Relaxed surfaces of NaTh2Si6N11 (P4bm)

Miller indices refer to the conventional cell with roughly a = 10.1 Å, c = 4.9 Å. A slab's termination, or an adsorbate's site, needn't be the most stable one. Unless it was free, the lattice is the bulk crystal's, which may come from another functional.

A (110) slab (44 N, 4 Na, 24 Si and 8 Th atoms), relaxed in r2SCAN:
80
Lattice="4.7959 0 0 0 14.2544 0 0 0 29.8744" pbc="T T F"
Na 0.147 0.063 8.139
N 3.485 1.948 8.609
Th 0.017 3.71 8.679
N 3.166 5.019 8.652
N 0.867 12.172 9.044
N 3.297 10.678 9.077
N 0.842 9.248 9.151
Si 2.463 9.167 9.179
Si 2.491 12.183 9.21
Si 0.18 10.722 9.592
N 3.17 7.808 9.726
N 3.264 13.531 9.702
Si 2.795 1.012 9.828
Si 2.665 6.103 9.822
N 1.105 1.044 10.065
N 0.963 6.05 10.066
Si 0.39 1.913 11.336
N 0.403 3.564 11.267
N 0.224 10.774 11.306
N 3.549 1.313 11.416
Si 0.31 5.213 11.384
N 3.458 5.781 11.412
Th 0.166 8.007 11.363
Th 0.241 13.357 11.519
N 0.997 1.213 12.788
N 0.937 5.928 12.809
Si 2.692 0.945 12.926
Si 2.64 6.185 12.922
N 3.103 7.857 12.975
Si 0.243 10.686 12.983
N 3.106 13.511 12.981
N 3.405 10.687 13.571
N 0.922 9.326 13.759
N 0.913 12.07 13.753
Th 0.106 3.558 14.023
Si 2.625 9.15 13.983
Si 2.62 12.219 13.997
N 3.139 5.193 14.235
N 3.176 1.913 14.25
Na 0.03 7.139 14.88
Na 0.03 0.012 14.994
N 3.176 9.04 15.624
N 3.139 12.32 15.64
Si 2.625 2.022 15.892
Si 2.62 5.092 15.878
Th 0.106 10.685 15.851
N 0.922 2.199 16.116
N 0.913 4.943 16.122
N 3.405 3.56 16.303
N 3.103 0.73 16.899
Si 0.243 3.559 16.891
N 3.106 6.384 16.894
Si 2.692 8.072 16.949
Si 2.64 13.312 16.952
N 0.997 8.34 17.086
N 0.937 13.055 17.065
Th 0.241 6.23 18.355
Th 0.166 0.879 18.511
N 3.549 8.441 18.458
Si 0.39 9.04 18.539
Si 0.31 12.34 18.49
N 3.458 12.909 18.463
N 0.224 3.646 18.568
N 0.403 10.692 18.608
N 1.105 8.171 19.81
N 0.963 13.178 19.808
Si 2.795 8.139 20.047
N 3.17 0.68 20.149
Si 2.665 13.23 20.053
N 3.264 6.404 20.172
Si 0.18 3.594 20.282
Si 2.463 2.039 20.695
N 0.842 2.12 20.723
Si 2.491 5.056 20.664
N 3.297 3.551 20.797
N 0.867 5.045 20.831
Th 0.017 10.837 21.196
N 3.166 12.146 21.223
N 3.485 9.076 21.265
Na 0.147 7.19 21.736

A (110) slab (44 N, 4 Na, 24 Si and 8 Th atoms), relaxed in r2SCAN with the first 32 atoms held:
80
Lattice="4.7959 0 0 0 14.2544 0 0 0 29.1428" pbc="T T F"
N 0.94 8.243 12.752
N 0.94 13.138 12.752
Si 2.646 8.055 12.911
Si 2.646 13.327 12.911
N 3.143 0.732 13.002
Si 0.313 3.564 13.04
N 3.143 6.396 13.002
N 3.444 3.564 13.574
N 0.94 2.185 13.821
N 0.94 4.942 13.821
Si 2.646 2.026 14.01
Si 2.646 5.101 14.01
Th 0.11 10.691 14.007
N 3.143 9.063 14.206
N 3.143 12.319 14.206
Na 0.041 0 14.937
Na 0.041 7.127 14.937
N 3.143 1.935 15.669
N 3.143 5.192 15.669
Th 0.11 3.564 15.868
Si 2.646 9.153 15.865
Si 2.646 12.228 15.865
N 0.94 9.312 16.053
N 0.94 12.069 16.053
N 3.444 10.691 16.301
Si 0.313 10.691 16.835
N 3.143 7.859 16.873
N 3.143 13.523 16.873
Si 2.646 0.927 16.963
Si 2.646 6.2 16.963
N 0.94 1.116 17.122
N 0.94 6.011 17.122
Na 0.078 7.13 8.115
Na 0.078 14.251 8.115
N 3.368 9.097 8.582
N 3.368 12.284 8.582
Th 0.033 10.691 8.677
N 0.85 2.102 9.07
N 0.85 5.025 9.07
Si 2.476 2.06 9.218
N 3.3 3.564 9.166
Si 2.476 5.068 9.218
Si 0.199 3.564 9.628
N 3.225 0.695 9.698
N 3.225 6.432 9.698
Si 2.725 8.146 9.821
Si 2.725 13.235 9.821
N 1.027 8.21 10.01
N 1.027 13.172 10.01
N 0.424 10.691 11.229
N 0.337 3.564 11.337
Si 0.339 9.028 11.338
Si 0.339 12.354 11.338
N 3.485 8.461 11.394
N 3.485 12.921 11.394
Th 0.191 0.914 11.536
Th 0.191 6.213 11.536
N 0.379 3.564 18.351
N 3.467 1.332 18.469
Si 0.309 1.919 18.505
Si 0.309 5.208 18.505
N 3.467 5.795 18.469
Th 0.167 8.005 18.54
N 0.248 10.691 18.516
Th 0.167 13.377 18.54
N 0.991 1.167 19.848
N 0.991 5.96 19.848
Si 2.687 1.046 20.067
Si 2.687 6.081 20.067
N 3.126 7.812 20.13
N 3.126 13.569 20.13
Si 0.138 10.691 20.242
N 0.795 9.227 20.732
Si 2.421 9.174 20.69
N 3.246 10.691 20.744
N 0.795 12.155 20.732
Si 2.421 12.208 20.69
N 3.303 2.098 21.216
N 3.303 5.03 21.216
Th 0.049 3.564 21.254

A (111) slab (66 N, 6 Na, 36 Si and 12 Th atoms), relaxed in r2SCAN with the first 43 atoms held:
120
Lattice="11.1622 0 0 2.0606 10.9703 0 0 0 27.3003" pbc="T T F"
Th 7.373 10.747 11.532
N 9.027 0 11.789
N 6.217 3.386 11.789
Si 10.63 0.764 11.985
Si 7.264 4.821 11.985
Si 1.292 5.702 12.24
N 1.404 4.004 12.325
N 10.805 6.126 12.325
N 6.048 5.969 12.449
N 2.432 10.328 12.449
Si 6.079 7.676 12.599
Si 4.115 10.043 12.599
N 4.194 2.029 12.921
N 9.38 9.232 12.921
Th 4.124 4.631 13.002
N 4.476 8.344 13.017
Th 11.924 8.684 13.002
N 10.599 2.048 13.121
N 8.52 4.554 13.121
Si 5.843 2.382 13.17
Si 10.031 10.788 13.17
N 6.855 1.057 13.269
N 2.305 6.542 13.269
Si 0.652 3.173 13.634
Si 9.851 5.54 13.634
N 6.982 8.308 13.938
N 4.903 10.814 13.938
Si 3.42 7.468 14.1
Si 3.239 1.482 14.247
Si 8.666 8.395 14.247
Th 8.675 2.567 14.472
N 5.954 3.49 14.461
N 10.768 4.304 14.54
N 11.141 10.693 14.461
N 1.908 2.534 14.61
N 9.454 6.893 14.61
Na 0.412 0.342 14.935
Na 7.023 5.827 14.935
N 4.529 6.597 15.058
N 2.769 8.719 15.058
Th 5.312 9.038 15.511
N 4.157 1.677 15.768
N 9.027 9.261 15.768
N 11.162 1.454 7.832
N 8.04 5.217 7.832
N 2.542 0.996 8.246
N 8.059 7.8 8.246
Si 1.388 2.218 8.294
Si 9.048 6.44 8.294
N 3.66 5.728 8.438
N 1.754 8.025 8.438
Si 3.209 7.292 8.521
Si 3.974 0.727 8.956
N 1.555 3.678 9.042
N 6.19 3.802 8.999
N 10.513 6.335 9.042
N 4.441 8.315 8.969
Si 8.059 9.256 8.956
N 6.568 10.08 9.014
N 11.491 10.867 8.999
Si 9.956 1.516 9.058
Si 7.879 4.02 9.058
Th 6.058 6.125 9.122
Th 2.587 10.308 9.122
N 9.081 2.903 9.308
Si 2.709 4.832 9.592
Si 11.86 7.256 9.592
N 4.876 1.573 10.021
Si 5.426 9.132 10.042
N 9.057 9.987 10.021
Si 5.29 3.225 10.296
Si 10.758 10.089 10.296
N 11.114 1.425 10.459
N 8.003 5.175 10.459
N 1.627 5.98 10.479
N 3.935 4.237 10.638
Th 10.645 4.201 10.557
N 11.502 8.571 10.638
N 6.548 8.272 10.994
N 4.788 10.393 10.994
Na 2.415 2.12 11.18
Na 9.141 7.467 11.18
Si 5.232 3.07 15.974
Si 10.595 10.061 15.974
Si 10.389 3.989 16.242
N 10.546 2.303 16.348
N 8.761 4.454 16.348
N 4.03 4.25 16.401
N 11.532 8.661 16.401
Si 3.979 5.942 16.546
Si 2.024 8.299 16.546
N 2.395 6.618 16.889
N 8.533 0.432 16.982
N 6.551 2.822 16.982
N 6.648 10.146 16.996
N 2.166 0.483 17.1
Th 2.144 2.978 17.074
Th 9.934 7.043 17.074
N 7.486 7.525 17.1
Si 3.901 0.685 17.245
N 11.404 4.831 17.242
Si 8.005 9.193 17.245
Si 9.703 1.516 17.677
Si 7.832 3.772 17.677
Si 6.57 6.416 17.934
N 4.908 6.666 17.852
N 2.906 9.078 17.852
Si 2.967 10.758 17.934
Si 1.318 5.724 18.098
Th 6.742 0.963 18.482
N 4.425 1.639 18.494
N 9.039 9.532 18.494
N 10.838 0.613 18.591
N 8.622 2.523 18.576
N 7.154 5.053 18.591
Na 4.858 3.968 18.89
N 2.593 4.957 18.912
N 11.962 7.118 18.912
Na 11.408 9.527 18.89
Th 3.076 7.182 19.308

A (001) slab (66 N, 6 Na, 36 Si and 12 Th atoms), relaxed in r2SCAN with the first 52 atoms held:
120
Lattice="10.0794 0 0 0 10.0794 0 0 0 30.0765" pbc="T T F"
Na 0 0 12.606
Na 5.04 5.04 12.606
Th 3.178 1.862 12.675
Th 8.218 3.178 12.675
Th 1.862 6.902 12.675
Th 6.902 8.218 12.675
Si 6.218 1.178 12.877
Si 1.178 3.862 12.877
Si 8.901 6.218 12.877
Si 3.862 8.901 12.877
N 5.04 0 12.996
N 0 5.04 12.996
N 7.745 0.756 13.505
N 0.756 2.334 13.505
N 5.796 2.706 13.505
N 2.706 4.284 13.505
N 7.374 5.796 13.505
N 4.284 7.374 13.505
N 9.324 7.745 13.505
N 2.334 9.324 13.505
Si 7.991 0.777 15.21
Si 0.777 2.088 15.21
Si 5.816 2.951 15.21
Si 2.951 4.263 15.21
Si 7.128 5.816 15.21
Si 4.263 7.128 15.21
Si 9.303 7.991 15.21
Si 2.088 9.303 15.21
N 1.886 0.851 15.708
N 9.228 1.886 15.708
N 4.188 3.154 15.708
N 6.926 4.188 15.708
N 3.154 5.891 15.708
N 5.891 6.926 15.708
N 0.851 8.194 15.708
N 8.194 9.228 15.708
N 6.595 1.556 16.008
N 1.556 3.484 16.008
N 8.524 6.595 16.008
N 3.484 8.524 16.008
Na 0 0 17.402
Na 5.04 5.04 17.402
Th 3.178 1.862 17.471
Th 8.218 3.178 17.471
Th 1.862 6.902 17.471
Th 6.902 8.218 17.471
Si 6.218 1.178 17.673
Si 1.178 3.862 17.673
Si 8.901 6.218 17.673
Si 3.862 8.901 17.673
N 5.04 0 17.792
N 0 5.04 17.792
Si 6.126 1.362 7.832
N 10.017 4.994 7.766
N 5.166 10.013 7.804
Na 4.84 4.971 7.908
Si 1.237 4.059 8.319
Si 9.079 6.227 8.306
Si 3.841 9.091 8.293
Th 8.319 3.192 8.592
N 7.495 5.719 8.637
N 7.568 0.735 8.712
N 0.537 2.602 8.719
N 5.867 2.822 8.697
N 2.759 4.422 8.701
N 4.549 7.593 8.692
N 9.209 7.816 8.691
Th 6.815 8.489 8.704
N 2.325 9.433 8.684
Si 2.064 9.335 10.339
Si 7.938 0.788 10.4
Si 0.825 2.095 10.355
Si 5.757 2.945 10.397
Si 2.987 4.287 10.391
Si 7.171 5.811 10.379
Si 4.228 7.156 10.36
Si 9.373 8.013 10.401
N 9.179 1.939 10.771
N 7.015 4.16 10.798
N 5.953 6.985 10.784
N 8.11 9.205 10.806
N 1.816 0.853 10.954
N 4.214 3.219 10.983
N 3.244 5.896 10.952
N 0.837 8.259 10.964
N 6.57 1.562 11.2
N 1.554 3.511 11.185
N 8.567 6.588 11.166
N 3.491 8.549 11.185
N 5.818 2.738 18.23
N 9.333 7.769 18.239
N 7.74 0.738 18.264
N 0.772 2.323 18.296
N 2.744 4.247 18.251
N 7.381 5.793 18.282
N 4.274 7.372 18.303
N 2.294 9.292 18.273
Si 7.911 0.743 20.018
Si 0.746 2.118 20.045
Si 5.861 2.947 19.97
Si 2.96 4.177 19.983
Si 7.185 5.777 20.044
Si 9.219 7.974 19.972
Si 2.071 9.214 20.003
Si 4.256 7.134 20.058
N 4.154 2.98 20.398
N 3.033 5.875 20.444
N 1.913 0.808 20.539
N 9.232 1.735 20.502
N 6.88 4.174 20.481
N 5.854 6.746 20.497
N 0.826 8.092 20.506
N 8.208 9.212 20.481
N 6.328 1.35 20.618
N 8.776 6.386 20.632
N 1.398 3.666 20.676
N 3.628 8.704 20.69
Th 4.258 0.77 21.254
Th 0.78 5.793 21.256
Na 9.955 10.058 21.894

A (101) slab (66 N, 6 Na, 36 Si and 12 Th atoms), relaxed in r2SCAN with the first 50 atoms held:
120
Lattice="10.0794 0 0 0 11.1622 0 0 0 29.3229" pbc="T T F"
Th 1.862 1.299 12.114
Si 0.777 7.144 12.141
N 4.188 8.32 12.132
N 1.556 8.747 12.262
N 9.324 2.417 12.501
Si 8.901 0.768 12.59
N 4.284 2.082 12.661
Si 7.991 5.959 12.704
N 9.228 7.175 12.677
Na 5.04 10.75 12.852
N 1.886 6.24 13.122
N 6.595 7.005 13.09
N 0 10.918 13.204
N 7.374 0.657 13.339
Si 2.088 4.556 13.372
Si 1.178 9.803 13.603
Th 8.218 9.099 13.714
Si 9.303 3.372 13.935
N 8.194 4.703 13.853
N 2.706 10.454 13.988
Si 4.263 2.593 14.306
N 0.851 3.769 14.298
Th 3.178 7.91 14.279
N 3.484 4.196 14.427
N 5.796 9.029 14.666
N 5.891 2.624 14.842
Si 6.218 7.38 14.756
N 0.756 8.693 14.826
Si 7.128 1.408 14.87
Na 0 6.2 15.017
N 3.154 1.689 15.287
N 8.524 2.455 15.255
N 5.04 6.367 15.37
Si 2.951 0.006 15.537
N 7.745 7.268 15.504
Si 3.862 5.252 15.768
Th 6.902 4.548 15.879
N 6.926 0.152 16.018
Si 5.816 9.983 16.101
N 2.334 5.903 16.154
Th 1.862 3.36 16.445
Si 0.777 9.204 16.471
N 4.188 10.38 16.463
N 1.556 10.807 16.592
N 9.324 4.478 16.832
Si 8.901 2.829 16.921
N 4.284 4.143 16.991
Si 7.991 8.02 17.035
N 9.228 9.235 17.008
Na 5.04 1.649 17.182
N 2.136 3.593 8.102
Si 1.223 4.965 8.082
N 9.627 0.301 8.185
N 9.65 5.047 8.247
N 2.126 6.333 8.272
N 0.063 8.484 8.384
Si 9.272 9.911 8.446
Si 8.295 4.156 8.621
N 7.008 5.198 8.69
Si 1.377 7.675 9.062
N 7.803 9.46 9.133
Si 2.077 2.445 9.221
N 8.302 2.685 9.399
Si 9.332 1.286 9.496
Th 8.476 7.175 9.615
N 2.773 8.338 9.756
N 0.835 1.776 10.066
N 3.517 2.054 10.08
N 5.929 0.441 10.298
Si 4.309 0.553 10.3
Si 6.352 5.3 10.256
Th 3.413 6.196 10.377
N 5.721 6.88 10.396
Si 7.222 10.422 10.431
N 0.686 6.758 10.469
N 5.176 4.192 10.825
N 8.504 0.451 10.885
Na 0.051 4.173 10.92
N 3.165 10.781 11.016
N 7.796 5.171 11.195
Si 2.934 9.109 11.232
Si 3.948 3.217 11.408
Th 7.011 2.53 11.512
N 6.934 9.234 11.643
N 2.434 3.932 11.747
Si 5.834 7.919 11.775
N 0.051 1.857 17.414
N 1.866 8.284 17.398
N 6.605 9.068 17.439
N 7.416 2.716 17.742
Si 2.105 6.638 17.699
Si 1.137 0.7 17.916
N 8.267 6.725 18.092
Th 8.375 11.11 18.113
N 2.601 1.536 18.201
Si 9.325 5.385 18.305
Si 4.349 4.757 18.604
N 0.888 5.808 18.622
N 3.528 6.292 18.691
Th 2.893 9.852 18.878
N 5.98 4.8 19.034
N 0.585 10.798 19.08
Si 6.311 9.34 19.19
Si 7.214 3.563 19.268
N 6.299 11.056 19.294
Na 10.05 8.492 19.484
Si 3.265 2.144 19.574
N 3.326 3.793 19.693
N 8.553 4.635 19.683
N 4.881 8.622 19.659
N 7.668 8.691 19.949
Th 7.094 6.582 20.107
Si 5.739 1.154 20.198
Si 3.906 7.385 20.152
N 2.276 7.956 20.282
N 4.087 1.071 20.524
N 6.644 2.491 20.47
Th 2.021 5.633 20.662
N 4.161 6.151 21.275
Na 5.053 3.956 21.458
